Relaxed structures from a DFT study of Ti substituting for Si at the (113) twin boundary in C54 TiSi2

They can include metastable forms and reference structures, such as a clean host or a free molecule. Learned potentials proposed many of the starting structures, and made any amorphous part.

A bicrystal and its third vector (Si95Ti49), relaxed in r2SCAN:
144
Lattice="9.5151 0 -0.0104 3.6002 7.5218 0.0022 -0.0312 0.0234 28.5733" pbc="T T T"
Si 4.848 6.024 0.62
Si 9.607 6.024 0.609
Si 2.333 2.706 0.795
Si 7.092 2.707 0.798
Si 7.172 7.112 0.991
Si 11.926 7.111 0.98
Ti 4.739 3.602 1.32
Ti 9.496 3.604 1.309
Ti 1.091 0.753 1.96
Ti 5.851 0.752 1.959
Si 2.356 4.86 2.131
Si 7.112 4.86 2.133
Si 3.529 1.887 2.762
Si 8.286 1.891 2.766
Si 4.796 5.92 3.017
Si 9.554 5.917 3.006
Si 5.929 3.067 3.509
Si 10.686 3.069 3.495
Ti 7.146 7.046 3.669
Ti 11.902 7.047 3.659
Ti 3.535 4.155 4.304
Ti 8.292 4.155 4.31
Si 1.133 0.716 4.494
Si 5.892 0.712 4.495
Si 5.935 5.315 5.126
Si 10.69 5.314 5.117
Si 3.578 1.807 5.268
Si 8.337 1.807 5.276
Si 3.601 6.427 5.838
Si 8.357 6.422 5.846
Ti 5.939 2.95 6.048
Ti 10.698 2.949 6.035
Ti 7.113 0.045 6.633
Ti 2.354 0.052 6.632
Si 3.539 4.113 6.844
Si 8.304 4.108 6.855
Si 4.71 1.195 7.42
Si 9.474 1.202 7.429
Si 5.985 5.219 7.619
Si 10.742 5.205 7.619
Si 2.403 2.317 8.181
Si 7.165 2.308 8.173
Ti 3.574 6.367 8.376
Ti 8.339 6.365 8.394
Ti 4.768 3.445 8.972
Ti 9.517 3.447 9
Si 2.332 0.013 9.176
Si 10.695 7.517 9.181
Si 2.366 4.613 9.81
Si 7.126 4.617 9.804
Si 4.79 1.09 9.943
Si 9.555 1.07 9.955
Si 4.802 5.738 10.47
Si 9.572 5.719 10.531
Ti 2.358 2.249 10.725
Ti 7.126 2.278 10.697
Ti 7.173 6.834 11.318
Ti 11.895 6.825 11.322
Si 4.737 3.426 11.522
Si 9.494 3.453 11.576
Si 5.969 0.498 12.094
Si 1.211 0.456 12.259
Si 7.282 4.453 12.448
Si 2.519 4.41 12.47
Si 3.718 1.538 12.648
Si 8.443 1.525 12.633
Ti 4.825 5.564 12.924
Ti 9.536 5.714 13.092
Ti 10.684 2.644 13.741
Ti 5.966 2.662 13.775
Si 12.102 6.525 13.799
Si 7.112 6.683 13.788
Si 8.378 1.509 14.925
Si 3.335 1.555 14.928
Si 10.71 4.793 15.133
Si 5.966 4.931 15.068
Ti 4.777 7.394 15.069
Si 5.918 0.524 15.293
Ti 3.585 4.05 15.528
Ti 8.298 3.969 15.62
Si 10.621 2.515 16.329
Ti 7.313 6.809 16.306
Ti 11.806 6.807 16.304
Si 5.938 2.743 16.412
Si 9.539 5.63 17.113
Si 4.742 5.725 17.086
Si 3.523 1.638 17.324
Si 8.254 1.64 17.324
Si 2.356 4.475 17.778
Si 7.118 4.506 17.818
Ti 1.155 0.521 18.047
Ti 5.912 0.506 17.984
Ti 4.769 3.428 18.599
Ti 9.536 3.387 18.592
Si 7.164 6.843 18.83
Si 11.932 6.829 18.82
Si 7.119 2.244 19.436
Si 2.378 2.256 19.436
Si 9.476 5.737 19.587
Si 4.716 5.764 19.588
Si 4.703 1.14 20.154
Si 9.454 1.138 20.165
Ti 2.362 4.606 20.358
Ti 7.113 4.606 20.365
Ti 10.698 7.511 20.946
Ti 5.94 7.52 20.953
Si 9.514 3.45 21.149
Si 4.754 3.45 21.159
Si 3.583 6.364 21.746
Si 8.342 6.364 21.74
Si 2.313 2.356 21.935
Si 7.073 2.35 21.938
Si 10.651 5.247 22.48
Si 5.892 5.25 22.491
Ti 4.717 1.196 22.699
Ti 9.474 1.195 22.699
Ti 3.536 4.111 23.31
Ti 8.294 4.11 23.309
Si 2.368 0.037 23.494
Si 7.122 0.036 23.486
Si 5.935 2.945 24.116
Si 10.694 2.947 24.107
Si 3.508 6.476 24.259
Si 8.267 6.478 24.256
Si 3.49 1.845 24.83
Si 8.246 1.843 24.834
Ti 5.936 5.292 25.028
Ti 10.694 5.292 25.016
Ti 1.136 0.74 25.638
Ti 5.892 0.742 25.64
Si 3.551 4.102 25.881
Si 8.31 4.104 25.882
Si 7.09 7.1 26.418
Si 11.845 7.099 26.414
Si 10.544 3.148 26.771
Si 5.785 3.15 26.788
Si 4.577 6.028 26.932
Si 9.337 6.029 26.921
Ti 3.532 1.905 27.368
Ti 8.29 1.907 27.368
Si 1.121 0.952 28.071
Si 5.879 0.955 28.072
Ti 2.333 4.958 28.071
Ti 7.091 4.959 28.073
